Relaxed structures: Fm-3m Ni(111) on R-3m YOF(0001)

7 cells of Ni(111) on 3 of YOF(0001), with [2-31] along [10-10]; the film is strained by +1.0% and +1.0% in the plane and −1.1% along its normal. The learned potential PET-MAD placed the film on the substrate, for up to three pairs of terminations. DFT then relaxed up to 6 Å on each side of the interface, with the rest of the substrate held and the rest of the film rigid, and the same atoms of each slab alone.

The strained slab of Fm-3m Ni(111) alone (Ni42), relaxed in r2SCAN+rVV10:
42
Lattice="0 6.5576 0 -5.6791 -3.2788 0 0 0 23.04" pbc="T T F"
Ni -4.67 -2.257 6.571
Ni -3.859 0.085 6.571
Ni -1.425 0.553 6.571
Ni -5.481 1.959 6.571
Ni -3.047 2.427 6.571
Ni -0.614 2.896 6.571
Ni -2.236 4.769 6.571
Ni -3.591 -1.32 8.534
Ni -5.214 0.554 8.534
Ni -2.78 1.022 8.534
Ni -0.346 1.491 8.534
Ni -4.403 2.896 8.534
Ni -1.969 3.364 8.534
Ni -1.157 5.706 8.534
Ni -4.942 -0.851 10.517
Ni -2.508 -0.383 10.517
Ni -0.074 0.086 10.517
Ni -4.131 1.491 10.517
Ni -1.697 1.959 10.517
Ni -3.32 3.833 10.517
Ni -0.886 4.301 10.517
Ni -4.671 -2.256 12.51
Ni -3.86 0.086 12.51
Ni -1.426 0.554 12.51
Ni -5.482 1.959 12.51
Ni -3.048 2.428 12.51
Ni -0.615 2.896 12.51
Ni -2.237 4.77 12.51
Ni -3.589 -1.319 14.49
Ni -5.212 0.554 14.49
Ni -2.778 1.023 14.49
Ni -0.344 1.491 14.49
Ni -4.401 2.896 14.49
Ni -1.967 3.365 14.49
Ni -1.155 5.707 14.49
Ni -4.941 -0.851 16.47
Ni -2.507 -0.383 16.47
Ni -0.074 0.086 16.47
Ni -4.13 1.491 16.47
Ni -1.696 1.96 16.47
Ni -3.319 3.833 16.47
Ni -0.885 4.301 16.47
